Relaxed structures from a DFT study of the aqueous cleavage of the Si-N bond of Si(NHSiH3)(OH)2-NHSiH3 (a cluster model of silicon nitride) by H3PO4; 3 further explicit waters

They can include metastable forms and fragments. Learned potentials proposed many of the starting structures.

The reactants' complex (19 H, 2 N, 9 O, 1 P and 3 Si atoms, singlet), relaxed in B3LYP-D4 in a continuum of water:
34
pbc="F F F"
O -1.157 1.624 1.101
Si -0.218 1.428 -0.199
O -0.571 0.183 -1.173
N -0.134 2.847 -1.112
Si -0.221 3.065 -2.841
N 1.446 1.02 0.474
Si 2.867 0.929 -0.681
O 0.859 -1.925 -0.87
P 0.961 -2.491 0.523
O 1.098 -1.448 1.615
O 2.234 -3.461 0.504
O -0.223 -3.486 0.854
O -3.081 -1.036 -0.993
O -1.076 -0.419 2.808
O -2.481 -2.328 1.355
H -1.176 0.913 1.803
H -0.033 -0.68 -1.101
H -0.14 3.718 -0.576
H -1.598 2.879 -3.364
H 0.221 4.449 -3.131
H 0.667 2.092 -3.519
H 1.672 1.694 1.221
H 3.767 -0.109 -0.146
H 3.482 2.269 -0.663
H 2.329 0.586 -2.006
H 1.363 0.086 0.981
H -0.232 -0.851 2.51
H 2.443 -3.86 1.366
H -2.248 -0.532 -1.124
H -2.757 -1.855 0.53
H -3.773 -0.362 -0.911
H -0.999 -0.28 3.764
H -2.168 -1.621 1.962
H -1.125 -3.039 1.039

The products' complex (19 H, 2 N, 9 O, 1 P and 3 Si atoms, singlet), relaxed in B3LYP-D4 in a continuum of water:
34
pbc="F F F"
O -1.4 -0.131 2.262
Si -0.5 0.723 1.211
O -1.321 1.775 0.273
N 0.626 1.566 2.166
Si 1.143 1.208 3.782
N 1.148 0.628 -2.716
Si 2.023 2.082 -2.054
O 1.821 -1.604 -1.24
P 0.838 -1.74 -0.116
O -0.266 -2.753 -0.261
O 1.577 -2.105 1.263
O 0.208 -0.304 0.118
O -2.328 -1.799 -1.817
O -1.626 0.775 -2.218
O -2.191 -2.611 1.647
H -1.753 -1.034 2.028
H -1.513 1.48 -0.654
H 1.319 0.492 -3.721
H 1.496 -0.226 3.93
H 2.339 2.039 4.064
H 0.101 1.517 4.796
H 0.106 0.698 -2.592
H 3.443 1.896 -2.41
H 1.427 3.258 -2.715
H 1.804 2.08 -0.6
H -1.938 -0.165 -2.103
H -1.597 -2.178 -1.267
H 1.095 2.355 1.719
H 2.368 -1.571 1.446
H -3.115 -1.857 -1.255
H 1.444 -0.261 -2.223
H -3.049 -2.647 1.196
H -1.518 -2.767 0.937
H -2.212 1.178 -2.876

An intermediate (19 H, 2 N, 9 O, 1 P and 3 Si atoms, singlet), relaxed in B3LYP-D4 in a continuum of water:
34
pbc="F F F"
O 1.631 0.543 0.728
Si 0.613 0.925 -0.537
O 0.099 2.507 -0.666
N 0.312 -0.281 -1.754
Si -1.272 -0.893 -2.154
N 2.252 1.543 -1.491
Si 2.951 3.11 -0.919
O -1.946 2.369 1.455
P -1.778 0.894 1.434
O -1.12 0.374 2.778
O -3.165 0.168 1.275
O -0.878 0.369 0.29
O 1.166 -2.516 0.058
O -2.896 -2.413 1.509
O -0.278 -2.102 2.332
H 1.219 0.088 1.476
H -0.674 2.735 -0.117
H 0.974 -0.348 -2.526
H -1.144 -1.506 -3.502
H -1.737 -1.947 -1.221
H -2.309 0.165 -2.226
H 2.037 1.632 -2.492
H 2.31 4.189 -1.692
H 2.737 3.248 0.531
H 4.401 3.063 -1.216
H 2.954 0.795 -1.437
H -0.752 -0.558 2.695
H -3.117 -0.847 1.34
H 0.942 -1.825 -0.604
H 0.898 -3.352 -0.353
H -2.874 -2.812 0.625
H -1.96 -2.442 1.824
H 0.278 -2.246 1.52
H 0.126 -2.628 3.038
